Relaxed point defects in CdInPS (R3m)

Each is one defect in a periodic cell, named by the atoms that it adds and removes. Nearby atoms may have rearranged, and its site needn't be the most stable one. Unless it was free, the lattice is the bulk crystal's, which may come from another functional.

One interstitial P atom (Cd12In12P13S12, charge +2, atomic moments summing to 0.5 μB), relaxed in r2SCAN:
49
Lattice="-8.3271 2.4038 -6.8214 -2.0818 -8.4134 -6.8214 -10.4089 1.2019 6.8214" pbc="T T T"
P -10.379 -5.996 -11.087
In -10.447 -3.573 -10.233
S -6.266 -3.62 -7.89
S -4.11 -7.181 -7.743
S -14.578 -3.738 -7.74
S -10.412 -3.597 -7.725
S -8.271 0.03 -7.742
Cd -8.29 -4.787 -6.879
Cd -4.234 -4.766 -6.867
Cd -10.359 -1.174 -6.893
Cd -16.674 -4.924 -6.809
Cd -20.779 -4.785 -6.807
Cd -12.468 -4.836 -6.772
P -14.694 -1.278 -4.494
P -10.615 -1.106 -4.371
P -12.507 2.17 -4.371
P -16.644 -4.918 -4.281
P -12.387 -4.753 -4.254
P -8.134 -4.699 -4.303
P -4.335 -4.696 -4.296
P -6.229 -1.413 -4.298
P -18.819 -1.145 -4.281
In -16.759 -2.47 -3.613
P -6.259 -3.613 -3.548
In -12.646 -2.368 -3.515
In -3.795 -2.197 -3.464
In -14.615 1.04 -3.515
In -10.348 1.232 -3.465
In -6.276 -6.42 -3.394
In -10.343 -5.974 -3.377
In -14.471 -5.913 -3.447
In -8.696 -2.229 -3.389
In -6.235 1.146 -3.41
S -12.562 -2.375 -0.985
S -4.093 -2.365 -0.991
S -14.58 1.124 -0.985
S -10.376 1.222 -0.964
S -10.352 -5.977 -0.88
S -8.443 -2.342 -0.914
S -6.239 1.193 -0.903
Cd -6.272 -3.622 -0.292
Cd -12.465 0.013 -0.079
Cd -4.115 0.027 -0.072
Cd -10.519 -3.566 0.013
Cd -16.651 -0.084 -0.047
Cd -8.342 0.038 0.053
P -12.239 0.139 2.457
P -8.224 0.057 2.569
In -10.269 -1.169 3.376

One interstitial P atom (Cd12In12P13S12, charge -2, atomic moments summing to 0.6 μB), loosely relaxed in r2SCAN:
49
Lattice="-8.3271 2.4038 -6.8214 -2.0818 -8.4134 -6.8214 -10.4089 1.2019 6.8214" pbc="T T T"
P -10.373 -5.992 -11.259
In -10.431 -3.624 -10.34
S -14.65 -3.74 -7.804
S -10.378 -3.541 -7.795
S -4.032 -6.772 -7.716
S -6.267 -3.617 -7.678
S -7.894 -0.101 -7.723
Cd -10.408 -1.028 -7.008
Cd -16.736 -4.894 -6.803
Cd -8.363 -4.826 -6.821
Cd -12.467 -4.725 -6.839
Cd -15.021 -1.463 -6.669
P -10.404 -1.208 -4.415
P -12.491 2.407 -4.414
P -12.526 -4.853 -4.309
P -16.649 -4.846 -4.26
P -8.335 -4.813 -4.287
P -18.763 -1.187 -4.261
P -4.168 -4.731 -4.186
P -14.679 -1.268 -4.177
P -6.181 -1.246 -4.19
In -10.373 1.219 -3.684
In -12.495 -2.426 -3.593
In -14.588 1.201 -3.594
In -10.416 -6.016 -3.522
In -6.239 -6.032 -3.532
In -8.34 -2.389 -3.531
In -6.269 1.189 -3.519
In -14.591 -6.175 -3.447
In -16.74 -2.458 -3.372
In -4.135 -2.388 -3.197
P -2.359 -1.344 -1.835
S -10.116 1.372 -1.166
S -12.412 -2.271 -1.06
S -14.421 1.2 -1.06
S -10.409 -6.01 -0.98
S -8.478 -2.404 -0.983
S -6.177 1.199 -0.974
S -4.66 -2.695 -0.564
Cd -12.157 0.193 -0.361
Cd -4.017 -0.078 -0.184
Cd -10.521 -3.633 0.017
Cd -8.245 -0.019 -0.019
Cd -14.452 -3.301 0.116
Cd -16.344 -0.045 0.11
P -12.478 -0.004 2.084
P -8.375 -0.011 2.511
In -10.548 -1.142 3.367
Cd -10.518 1.146 6.627

One interstitial Cd atom (Cd13In12P12S12, charge +2), relaxed in r2SCAN:
49
Lattice="-8.3271 2.4038 -6.8214 -2.0818 -8.4134 -6.8214 -10.4089 1.2019 6.8214" pbc="T T T"
P -10.434 -6.027 -11.139
In -10.334 -3.654 -10.322
S -4.159 -7.245 -7.787
S -10.46 -3.587 -7.802
S -6.26 -3.613 -7.817
S -8.354 0.022 -7.787
S -14.573 -3.6 -7.715
Cd -8.495 -4.903 -6.899
Cd -16.663 -4.809 -6.831
Cd -12.506 -4.831 -6.821
Cd -14.559 -1.198 -6.809
Cd -10.393 -1.209 -6.817
Cd -6.239 -3.597 -5.271
P -16.636 -4.822 -4.298
P -12.487 -4.793 -4.292
P -8.327 -4.812 -4.259
P -4.161 -4.814 -4.257
P -18.737 -1.185 -4.297
P -14.563 -1.203 -4.279
P -10.433 -1.192 -4.288
P -12.49 2.368 -4.289
P -6.246 -1.199 -4.25
In -16.65 -2.406 -3.608
In -10.482 -6.054 -3.473
In -14.551 -6.006 -3.498
In -12.497 -2.405 -3.49
In -14.575 1.188 -3.491
In -10.416 1.192 -3.467
In -6.247 1.291 -3.497
In -6.244 -6.129 -3.376
In -8.425 -2.351 -3.368
In -4.053 -2.347 -3.374
S -10.392 -6.002 -0.961
S -12.454 -2.381 -0.961
S -6.253 1.148 -0.978
S -14.535 1.221 -0.961
S -8.32 -2.411 -0.888
S -4.147 -2.397 -0.892
S -10.405 1.203 -0.948
Cd -14.432 -3.683 -0.092
Cd -16.653 0.171 -0.085
Cd -12.475 -7.2 -0.035
Cd -10.417 -3.615 -0.008
Cd -12.481 0.006 -0.01
Cd -8.355 -0.002 0.001
Cd -4.16 0.013 0.003
P -12.454 0.015 2.52
P -8.308 -0.008 2.53
In -10.389 -1.191 3.323

One interstitial In atom (Cd12In13P12S12, charge +3), loosely relaxed in r2SCAN:
49
Lattice="-8.3271 2.4038 -6.8214 -2.0818 -8.4134 -6.8214 -10.4089 1.2019 6.8214" pbc="T T T"
P -10.445 -6.032 -11.179
In -10.313 -3.669 -10.356
S -4.156 -7.256 -7.816
S -10.486 -3.577 -7.848
S -6.268 -3.618 -7.768
S -8.364 0.03 -7.817
S -14.576 -3.591 -7.72
Cd -8.559 -4.942 -6.967
Cd -16.663 -4.806 -6.85
Cd -12.513 -4.838 -6.848
Cd -10.392 -1.206 -6.847
In -6.251 -3.611 -5.273
P -16.632 -4.823 -4.314
P -12.48 -4.778 -4.321
P -8.296 -4.793 -4.311
P -4.199 -4.79 -4.294
P -18.736 -1.177 -4.317
P -14.568 -1.202 -4.29
P -10.449 -1.182 -4.323
P -6.247 -1.243 -4.293
P -12.492 2.356 -4.322
In -16.653 -2.405 -3.647
In -10.516 -6.075 -3.49
In -14.539 -5.998 -3.523
In -12.5 -2.399 -3.508
In -14.572 1.187 -3.508
In -10.424 1.191 -3.482
In -6.251 1.312 -3.53
In -6.249 -6.174 -3.358
In -8.472 -2.33 -3.361
In -4.012 -2.32 -3.366
S -10.382 -5.996 -0.993
S -12.439 -2.372 -0.983
S -6.259 1.119 -1.024
S -14.522 1.232 -0.983
S -10.404 1.206 -0.974
S -8.319 -2.414 -0.901
S -4.149 -2.395 -0.904
Cd -12.464 -7.195 -0.074
Cd -14.38 -3.71 -0.147
Cd -16.653 0.225 -0.139
Cd -10.413 -3.616 -0.031
Cd -6.231 -3.594 0
Cd -12.476 0.011 -0.038
Cd -8.368 -0.004 -0.027
Cd -4.156 0.017 -0.025
P -12.438 0.029 2.488
P -8.295 -0.01 2.499
In -10.382 -1.18 3.297

One interstitial In atom (Cd12In13P12S12, charge +1), loosely relaxed in r2SCAN:
49
Lattice="-8.3271 2.4038 -6.8214 -2.0818 -8.4134 -6.8214 -10.4089 1.2019 6.8214" pbc="T T T"
P -10.389 -6.022 -11.167
In -10.474 -3.652 -10.326
In -9.814 -0.827 -8.788
S -4.186 -7.245 -7.784
S -10.562 -3.857 -7.758
S -14.586 -3.591 -7.78
S -6.301 -3.589 -7.784
Cd -16.666 -4.802 -6.884
Cd -12.66 -4.989 -6.801
Cd -4.28 -4.858 -6.836
Cd -8.364 -4.802 -6.825
Cd -11.213 -1.615 -6.555
P -6.262 -1.152 -4.351
P -16.615 -4.773 -4.348
P -12.51 -4.814 -4.277
P -8.3 -4.756 -4.305
P -4.19 -4.806 -4.303
P -14.605 -1.192 -4.28
P -12.444 2.433 -4.305
P -10.477 -1.219 -4.228
P -18.757 -1.12 -4.24
In -6.189 1.25 -3.584
In -14.584 -6.017 -3.489
In -6.26 -5.996 -3.485
In -10.38 -5.909 -3.492
In -16.68 -2.391 -3.489
In -8.325 -2.377 -3.544
In -4.248 -2.41 -3.513
In -14.481 1.201 -3.498
In -10.399 1.221 -3.536
In -12.565 -2.43 -3.412
S -18.066 1.605 -1.312
S -6.136 1.288 -1.079
S -10.35 -5.894 -0.972
S -8.456 -2.339 -1.003
S -10.431 1.105 -0.997
S -14.459 1.218 -0.976
S -12.599 -2.445 -0.904
S -4.502 -2.366 -0.944
Cd -8.205 0.092 -0.248
Cd -12.447 -7.09 -0.051
Cd -16.545 -0.001 -0.057
Cd -10.488 -3.554 0.015
Cd -6.526 -3.628 0.019
Cd -12.497 -0.062 0.012
Cd -4.193 0.005 -0.002
P -8.002 0.203 2.276
P -12.442 -0.036 2.578
In -10.028 -0.973 2.899

One interstitial In atom (Cd12In13P12S12, charge +2, atomic moments summing to 0.6 μB), relaxed in r2SCAN:
49
Lattice="-8.3271 2.4038 -6.8214 -2.0818 -8.4134 -6.8214 -10.4089 1.2019 6.8214" pbc="T T T"
P -10.439 -6.03 -11.149
In -10.32 -3.655 -10.329
S -6.251 -3.608 -7.907
S -4.162 -7.246 -7.811
S -10.462 -3.587 -7.805
S -8.359 0.02 -7.811
S -14.575 -3.599 -7.735
Cd -8.517 -4.917 -6.916
Cd -16.671 -4.818 -6.863
Cd -12.511 -4.834 -6.834
Cd -10.391 -1.207 -6.835
In -6.261 -3.617 -5.324
P -16.64 -4.816 -4.335
P -12.499 -4.795 -4.307
P -8.358 -4.828 -4.258
P -4.137 -4.81 -4.272
P -18.735 -1.186 -4.337
P -14.546 -1.19 -4.341
P -10.436 -1.186 -4.31
P -6.234 -1.181 -4.273
P -12.49 2.369 -4.309
In -16.631 -2.392 -3.673
In -10.511 -6.071 -3.466
In -14.566 -5.993 -3.523
In -12.5 -2.404 -3.527
In -14.578 1.189 -3.527
In -10.418 1.195 -3.481
In -6.242 1.3 -3.504
In -6.24 -6.135 -3.389
In -8.432 -2.341 -3.39
In -4.035 -2.331 -3.404
S -10.414 -6.013 -0.956
S -12.454 -2.37 -0.997
S -6.256 1.145 -0.982
S -14.527 1.217 -0.997
S -10.407 1.205 -0.965
S -8.323 -2.41 -0.915
S -4.131 -2.385 -0.927
Cd -14.411 -3.688 -0.129
Cd -16.649 0.185 -0.127
Cd -10.426 -3.616 -0.042
Cd -6.219 -3.589 -0.041
Cd -12.481 0.007 -0.027
Cd -8.364 -0.004 -0.014
Cd -4.157 0.018 -0.013
P -12.441 0.028 2.499
P -8.319 -0.016 2.512
In -10.391 -1.206 3.298
Cd -10.407 1.204 6.784

S in place of one Cd atom (Cd11In12P12S13, charge +2), loosely relaxed in r2SCAN:
48
Lattice="-8.3271 2.4038 -6.8214 -2.0818 -8.4134 -6.8214 -10.4089 1.2019 6.8214" pbc="T T T"
S -10.649 -5.898 -13.393
P -10.579 -5.865 -11.293
In -10.455 -3.396 -10.299
S -8.332 -0.162 -7.865
S -10.406 -3.656 -7.819
S -6.182 -3.677 -7.806
S -14.522 -3.606 -7.776
S -3.985 -7.319 -7.408
Cd -8.3 -4.814 -6.871
Cd -10.416 -1.227 -6.895
Cd -16.572 -4.842 -6.833
Cd -12.483 -4.828 -6.812
P -18.69 -1.267 -4.358
P -10.417 -1.211 -4.353
P -6.305 -1.197 -4.384
P -16.585 -4.842 -4.266
P -12.444 -4.817 -4.26
P -8.346 -4.806 -4.335
P -4.219 -4.717 -4.267
P -14.563 -1.204 -4.328
P -12.585 2.471 -4.318
In -6.251 1.197 -3.677
In -14.483 -6.08 -3.548
In -10.371 -6.05 -3.461
In -6.284 -5.958 -3.47
In -16.617 -2.438 -3.501
In -12.505 -2.404 -3.506
In -8.351 -2.412 -3.513
In -4.218 -2.301 -3.495
In -10.626 1.14 -3.529
In -14.638 1.169 -3.482
S -6.287 1.247 -1.119
S -10.27 -6.021 -0.96
S -12.418 -2.394 -0.975
S -8.294 -2.379 -0.996
S -4.165 -2.38 -0.977
S -14.543 1.18 -0.967
S -10.38 1.225 -1.033
Cd -10.345 -3.644 -0.089
Cd -16.65 -0.042 -0.098
Cd -8.314 0.01 -0.065
Cd -6.254 -3.61 -0.046
Cd -4.37 -0.056 -0.006
Cd -12.454 0.015 -0.036
Cd -14.478 -3.451 0.053
P -12.47 -0.049 2.515
P -8.336 -0.012 2.475
In -10.394 -1.266 3.296

S in place of one In atom (Cd12In11P12S13, charge +3), relaxed in r2SCAN:
48
Lattice="-8.3271 2.4038 -6.8214 -2.0818 -8.4134 -6.8214 -10.4089 1.2019 6.8214" pbc="T T T"
P -10.321 -5.971 -11.149
In -10.423 -3.562 -10.348
S -4.116 -7.206 -7.81
S -10.394 -3.562 -7.798
S -8.296 0.029 -7.815
S -14.536 -3.608 -7.716
S -6.302 -3.644 -7.737
Cd -12.412 -4.845 -6.962
Cd -8.399 -4.854 -6.897
Cd -16.645 -4.823 -6.859
Cd -10.393 -1.158 -6.884
Cd -4.206 -4.826 -6.839
Cd -6.285 -1.238 -6.837
P -12.248 -4.942 -4.29
P -16.589 -4.822 -4.319
P -4.249 -4.831 -4.297
P -6.302 -1.281 -4.294
P -18.711 -1.152 -4.323
P -14.619 -1.233 -4.274
P -10.409 -1.172 -4.336
P -12.455 2.38 -4.331
P -8.553 -4.948 -4.229
S -10.409 -6.02 -3.65
In -14.539 -6.106 -3.487
In -16.703 -2.44 -3.451
In -4.207 -2.44 -3.483
In -12.45 -2.341 -3.458
In -14.485 1.196 -3.454
In -10.329 1.239 -3.544
In -6.201 1.151 -3.523
In -6.257 -6.112 -3.417
In -8.421 -2.377 -3.422
S -10.357 -5.978 -1.114
S -12.519 -2.438 -0.96
S -4.158 -2.402 -0.96
S -14.622 1.196 -0.959
S -10.444 1.184 -0.99
S -6.195 1.185 -0.973
S -8.314 -2.367 -0.896
Cd -8.324 0.09 -0.152
Cd -12.539 -0.024 -0.071
Cd -4.109 -0.01 -0.056
Cd -12.449 -7.193 -0.047
Cd -10.42 -3.59 -0.042
Cd -6.219 -3.586 0.003
P -12.546 -0.037 2.466
P -8.314 0.287 2.533
In -10.472 -1.138 3.328

S in place of one In atom (Cd12In11P12S13, charge +1), relaxed in r2SCAN:
48
Lattice="-8.3271 2.4038 -6.8214 -2.0818 -8.4134 -6.8214 -10.4089 1.2019 6.8214" pbc="T T T"
P -10.356 -5.984 -11.033
In -10.418 -3.538 -10.356
S -4.088 -7.236 -7.759
S -14.592 -3.619 -7.778
S -6.267 -3.621 -7.771
S -10.416 -3.545 -7.82
S -8.309 0.076 -7.758
Cd -12.467 -4.819 -6.995
Cd -8.378 -4.84 -6.999
Cd -4.186 -4.828 -6.856
Cd -10.395 -1.155 -6.875
Cd -6.275 -1.214 -6.855
Cd -16.688 -4.804 -6.761
Cd -20.721 -4.752 -6.734
P -12.262 -4.931 -4.419
P -8.554 -4.946 -4.422
P -4.26 -4.828 -4.311
P -6.305 -1.284 -4.31
P -14.598 -1.223 -4.292
P -10.416 -1.182 -4.333
P -12.472 2.379 -4.334
P -16.533 -4.853 -4.236
P -18.707 -1.082 -4.235
S -10.392 -6.008 -3.745
In -6.328 -6.077 -3.479
In -8.422 -2.453 -3.48
In -16.692 -2.433 -3.49
In -12.445 -2.405 -3.478
In -4.192 -2.427 -3.505
In -14.546 1.233 -3.482
In -10.369 1.22 -3.509
In -6.187 1.151 -3.532
In -14.449 -6.077 -3.448
S -12.492 -2.44 -0.962
S -8.344 -2.42 -0.957
S -4.174 -2.413 -0.975
S -14.603 1.213 -0.965
S -10.453 1.175 -0.985
S -6.195 1.161 -0.998
S -10.364 -5.986 -0.731
Cd -8.326 0.022 -0.176
Cd -12.543 -0.033 -0.055
Cd -4.111 -0.014 -0.056
Cd -6.254 -3.614 -0.023
Cd -10.416 -3.642 0.062
P -8.315 0.249 2.399
P -12.517 -0.02 2.491
In -10.402 -1.069 3.374

S in place of one In atom (Cd12In11P12S13, charge +2, atomic moments summing to 0.6 μB), relaxed in r2SCAN:
48
Lattice="-8.3271 2.4038 -6.8214 -2.0818 -8.4134 -6.8214 -10.4089 1.2019 6.8214" pbc="T T T"
P -10.338 -5.975 -11.099
In -10.43 -3.545 -10.358
S -4.116 -7.218 -7.792
S -10.406 -3.556 -7.823
S -6.288 -3.633 -7.76
S -8.308 0.041 -7.793
S -14.553 -3.617 -7.75
Cd -12.429 -4.838 -6.962
Cd -8.392 -4.848 -6.946
Cd -10.399 -1.165 -6.88
Cd -20.795 -4.796 -6.804
Cd -16.627 -4.835 -6.811
Cd -4.202 -4.824 -6.847
Cd -6.281 -1.23 -6.848
P -12.253 -4.931 -4.353
P -8.557 -4.949 -4.331
P -16.563 -4.837 -4.279
P -4.262 -4.826 -4.307
P -6.304 -1.287 -4.307
P -14.606 -1.228 -4.286
P -10.411 -1.18 -4.338
P -18.713 -1.115 -4.278
P -12.465 2.382 -4.337
S -10.398 -6.012 -3.668
In -14.483 -6.086 -3.476
In -6.298 -6.091 -3.452
In -16.694 -2.431 -3.473
In -12.445 -2.375 -3.473
In -8.419 -2.419 -3.453
In -4.194 -2.428 -3.499
In -6.196 1.145 -3.535
In -14.517 1.216 -3.474
In -10.354 1.226 -3.533
S -12.511 -2.434 -0.964
S -4.166 -2.408 -0.974
S -14.61 1.195 -0.965
S -10.439 1.181 -1
S -6.197 1.175 -1
S -8.325 -2.388 -0.93
S -10.367 -5.986 -0.806
Cd -12.53 -0.022 -0.066
Cd -4.122 -0.014 -0.058
Cd -8.32 0.062 -0.144
Cd -10.418 -3.571 0.012
Cd -6.233 -3.602 -0.012
P -12.526 -0.025 2.474
P -8.308 0.262 2.465
In -10.426 -1.093 3.343

P in place of one Cd atom (Cd11In12P13S12, charge +3), loosely relaxed in r2SCAN:
48
Lattice="-8.3271 2.4038 -6.8214 -2.0818 -8.4134 -6.8214 -10.4089 1.2019 6.8214" pbc="T T T"
P -10.385 -5.994 -11.46
In -10.428 -3.537 -10.423
S -10.398 -3.642 -7.885
S -14.632 -3.625 -7.778
S -6.268 -3.614 -7.752
S -3.778 -7.414 -7.583
S -8.307 0.43 -7.59
Cd -12.504 -4.813 -6.905
Cd -8.367 -4.833 -6.806
Cd -10.569 -1.302 -6.841
Cd -16.571 -4.914 -6.719
P -12.488 -4.778 -4.338
P -8.373 -4.835 -4.25
P -4.217 -4.813 -4.299
P -14.564 -1.198 -4.317
P -10.391 -1.235 -4.345
P -6.273 -1.246 -4.297
P -12.509 2.434 -4.344
P -16.602 -4.8 -4.193
P -18.703 -1.162 -4.192
In -10.458 1.172 -3.663
In -14.488 -6.05 -3.566
In -10.472 -6.046 -3.573
In -6.193 1.151 -3.601
In -6.287 -6.015 -3.482
In -16.609 -2.378 -3.459
In -12.491 -2.38 -3.524
In -8.35 -2.438 -3.483
In -4.169 -2.41 -3.526
In -14.551 1.189 -3.523
S -10.341 1.239 -1.117
S -6.264 1.227 -1.063
S -12.482 -2.389 -0.986
S -8.373 -2.442 -0.958
S -4.187 -2.419 -1.004
S -14.555 1.204 -0.985
S -10.732 -6.198 -0.747
P -12.466 -7.202 -0.059
Cd -12.41 0.049 -0.102
Cd -8.332 -0.004 -0.082
Cd -6.289 -3.629 -0.031
Cd -14.542 -3.47 0.026
Cd -4.319 -0.09 -0.019
Cd -16.529 -0.032 0.026
Cd -10.459 -3.468 0.105
P -12.505 -0.008 2.471
P -8.298 -0.011 2.484
In -10.401 -1.108 3.251

P in place of one Cd atom (Cd11In12P13S12, charge +1), loosely relaxed in r2SCAN:
48
Lattice="-8.3271 2.4038 -6.8214 -2.0818 -8.4134 -6.8214 -10.4089 1.2019 6.8214" pbc="T T T"
P -10.511 -6.071 -11.428
In -10.419 -3.611 -10.467
S -10.387 -3.678 -7.907
S -14.46 -3.606 -7.792
S -6.208 -3.585 -7.794
S -4.075 -7.47 -7.591
S -8.506 0.189 -7.594
Cd -8.304 -4.796 -6.872
Cd -12.438 -4.855 -6.817
Cd -16.52 -4.776 -6.803
Cd -10.568 -1.335 -6.844
P -12.459 -4.846 -4.256
P -8.309 -4.797 -4.339
P -4.193 -4.827 -4.329
P -10.439 -1.265 -4.321
P -14.576 -1.2 -4.309
P -6.273 -1.223 -4.327
P -12.559 2.41 -4.319
P -16.602 -4.819 -4.241
P -18.719 -1.155 -4.246
In -10.504 1.146 -3.596
In -6.25 1.19 -3.645
In -14.522 -6.065 -3.472
In -6.262 -6.016 -3.496
In -16.642 -2.397 -3.506
In -12.524 -2.433 -3.492
In -8.341 -2.416 -3.496
In -4.188 -2.423 -3.537
In -14.617 1.193 -3.489
In -10.337 -5.965 -3.398
S -6.291 1.252 -1.086
S -12.475 -2.422 -0.955
S -4.203 -2.428 -1.007
S -8.274 -2.298 -0.971
S -14.583 1.233 -0.953
S -10.409 1.203 -1.045
S -10.099 -5.824 -0.929
Cd -12.491 0.004 -0.063
Cd -14.543 -3.601 -0.021
Cd -6.287 -3.624 -0.032
Cd -10.32 -3.495 0.015
Cd -4.352 -0.075 -0.021
Cd -16.635 0.023 -0.02
Cd -8.341 0.077 0.008
P -12.518 -0.017 2.499
P -8.349 0.049 2.569
In -10.432 -1.138 3.349
P -10.484 1.149 6.701

P in place of one Cd atom (Cd11In12P13S12, charge +2, atomic moments summing to 0.6 μB), loosely relaxed in r2SCAN:
48
Lattice="-8.3271 2.4038 -6.8214 -2.0818 -8.4134 -6.8214 -10.4089 1.2019 6.8214" pbc="T T T"
P -10.468 -6.045 -11.412
In -10.419 -3.57 -10.441
S -10.392 -3.647 -7.893
S -14.547 -3.615 -7.785
S -6.238 -3.601 -7.775
S -3.931 -7.449 -7.585
S -8.416 0.321 -7.586
Cd -12.47 -4.83 -6.854
Cd -16.585 -4.815 -6.789
Cd -8.337 -4.812 -6.84
Cd -10.556 -1.301 -6.842
P -12.463 -4.817 -4.294
P -8.334 -4.814 -4.299
P -4.201 -4.818 -4.312
P -10.417 -1.257 -4.331
P -14.57 -1.202 -4.313
P -6.275 -1.232 -4.314
P -12.543 2.423 -4.331
P -16.603 -4.807 -4.232
P -18.71 -1.161 -4.236
In -10.508 1.144 -3.615
In -6.217 1.171 -3.62
In -14.504 -6.054 -3.533
In -10.39 -6 -3.457
In -6.271 -6.013 -3.489
In -16.629 -2.389 -3.487
In -12.511 -2.415 -3.505
In -8.344 -2.427 -3.49
In -4.183 -2.414 -3.53
In -14.593 1.186 -3.505
S -10.376 1.223 -1.074
S -6.275 1.24 -1.072
S -12.469 -2.407 -0.968
S -8.326 -2.377 -0.964
S -4.191 -2.418 -1.003
S -14.563 1.224 -0.968
S -10.365 -5.987 -0.891
Cd -12.45 0.023 -0.077
Cd -6.281 -3.623 -0.031
Cd -14.537 -3.527 0.004
Cd -10.383 -3.547 0.028
Cd -4.326 -0.074 -0.022
Cd -16.566 -0.006 0.003
Cd -8.338 0.032 -0.035
P -0.068 -0.039 -0.041
P -12.514 -0.015 2.488
P -8.321 0.028 2.525
In -10.412 -1.123 3.286

P in place of one In atom (Cd12In11P13S12, charge +2), relaxed in r2SCAN:
48
Lattice="-8.3271 2.4038 -6.8214 -2.0818 -8.4134 -6.8214 -10.4089 1.2019 6.8214" pbc="T T T"
P -10.324 -5.967 -11.181
In -10.424 -3.557 -10.367
S -4.155 -7.198 -7.819
S -6.329 -3.655 -7.76
S -10.399 -3.582 -7.818
S -8.309 -0.002 -7.819
S -14.513 -3.618 -7.721
Cd -16.584 -4.863 -6.881
Cd -12.39 -4.854 -6.852
Cd -10.405 -1.194 -6.868
Cd -8.417 -4.862 -6.829
Cd -4.231 -4.814 -6.836
Cd -6.285 -1.258 -6.834
Cd -14.547 -1.19 -6.817
P -16.596 -4.823 -4.339
P -4.25 -4.824 -4.297
P -6.297 -1.279 -4.296
P -18.716 -1.151 -4.343
P -14.599 -1.222 -4.273
P -10.403 -1.181 -4.323
P -12.463 2.389 -4.323
P -8.562 -4.951 -4.193
P -12.222 -4.943 -4.231
In -14.508 -6.064 -3.512
P -10.39 -6.001 -3.483
In -16.694 -2.431 -3.482
In -12.449 -2.378 -3.475
In -4.184 -2.424 -3.496
In -14.525 1.218 -3.477
In -10.335 1.237 -3.547
In -6.205 1.154 -3.544
In -6.282 -6.081 -3.43
In -8.403 -2.411 -3.43
S -10.387 -6.002 -1.354
S -12.532 -2.431 -0.964
S -4.156 -2.402 -0.966
S -14.614 1.172 -0.965
S -10.414 1.198 -0.998
S -6.219 1.194 -0.996
S -8.306 -2.35 -0.899
Cd -10.415 -3.531 -0.064
Cd -12.504 -0.012 -0.067
Cd -0.057 -0.034 -0.071
Cd -4.153 -0.004 -0.047
Cd -8.319 0.109 -0.032
P -12.515 -0.02 2.471
P -8.305 0.296 2.591
In -10.418 -1.127 3.308

Cd in place of one S atom (Cd13In12P12S11, charge +4), relaxed in r2SCAN:
48
Lattice="-8.3271 2.4038 -6.8214 -2.0818 -8.4134 -6.8214 -10.4089 1.2019 6.8214" pbc="T T T"
P -10.384 -6.001 -11.116
In -10.56 -3.543 -10.237
S -4.224 -7.176 -7.862
S -8.328 -0.07 -7.86
S -14.545 -3.551 -7.832
S -10.38 -3.632 -7.772
S -6.195 -3.576 -7.758
Cd -12.489 -4.787 -6.917
Cd -8.261 -4.765 -6.867
Cd -10.451 -1.242 -6.897
Cd -16.136 -5.072 -6.708
Cd -8.885 2.084 -6.743
Cd -18.744 -3.615 -5.374
P -12.535 -4.774 -4.359
P -10.381 -1.199 -4.368
P -12.474 2.424 -4.369
P -8.314 -4.803 -4.322
P -4.22 -4.793 -4.335
P -6.258 -1.263 -4.335
P -14.514 -1.17 -4.338
P -16.692 -4.789 -4.248
P -18.737 -1.251 -4.25
In -10.427 -6.022 -4.019
In -12.442 -2.374 -3.558
In -14.521 1.226 -3.558
In -14.487 -6.11 -3.544
In -6.263 -6.033 -3.543
In -8.355 -2.412 -3.542
In -4.186 -2.421 -3.504
In -10.517 1.138 -3.498
In -16.502 -2.32 -3.404
In -6.261 1.034 -3.414
S -12.497 -2.413 -1.026
S -8.27 -2.401 -1.01
S -4.143 -2.39 -1.002
S -14.584 1.204 -1.026
S -10.391 1.216 -1.002
S -6.253 1.245 -0.95
Cd -12.495 0 -0.132
Cd -8.31 -0.001 -0.095
Cd -4.219 -0.013 -0.075
Cd -14.547 -3.6 -0.026
Cd -6.201 -3.576 -0.034
Cd -16.637 0.022 -0.027
Cd -10.382 -3.026 0.111
P -12.541 -0.036 2.413
P -8.318 -0.057 2.462
In -10.447 -1.086 3.28

Cd in place of one S atom (Cd13In12P12S11, charge -2), loosely relaxed in r2SCAN:
48
Lattice="-8.3271 2.4038 -6.8214 -2.0818 -8.4134 -6.8214 -10.4089 1.2019 6.8214" pbc="T T T"
P -10.564 -6.098 -10.952
In -10.35 -3.611 -10.407
S -6.272 -3.621 -7.895
S -4.286 -7.215 -7.804
S -14.359 -3.614 -7.794
S -10.38 -3.614 -7.836
S -8.394 -0.107 -7.807
Cd -16.61 -4.887 -7.398
Cd -8.315 -4.8 -6.843
Cd -10.461 -1.258 -6.803
Cd -12.369 -4.833 -6.661
Cd -8.716 2.177 -6.697
Cd -18.903 -3.707 -6.506
P -16.631 -4.804 -4.546
P -18.717 -1.191 -4.546
P -14.57 -1.2 -4.37
P -8.255 -4.765 -4.309
P -4.113 -4.795 -4.343
P -10.428 -1.224 -4.258
P -6.206 -1.165 -4.344
P -12.516 2.398 -4.256
P -12.273 -4.925 -4.114
In -14.533 -5.936 -3.562
In -16.666 -2.416 -3.64
In -6.22 1.256 -3.587
In -6.186 -5.978 -3.522
In -12.531 -2.48 -3.549
In -8.27 -2.366 -3.522
In -4.152 -2.399 -3.516
In -14.657 1.204 -3.55
In -10.528 1.132 -3.31
In -10.004 -5.777 -2.631
S -4.166 -2.404 -0.971
S -12.638 -2.29 -1.018
S -8.231 -2.212 -0.972
S -14.548 1.015 -1.019
S -6.235 1.233 -1.013
S -10.458 1.174 -0.8
Cd -10.455 -3.535 -0.579
Cd -14.612 -3.609 -0.06
Cd -6.278 -3.621 -0.077
Cd -16.68 -0.031 -0.061
Cd -4.237 -0.016 0.021
Cd -12.528 -0.022 0.107
Cd -8.285 0.123 0.16
P -12.474 0.009 2.606
P -8.319 0.245 2.707
In -10.325 -1.209 3.254
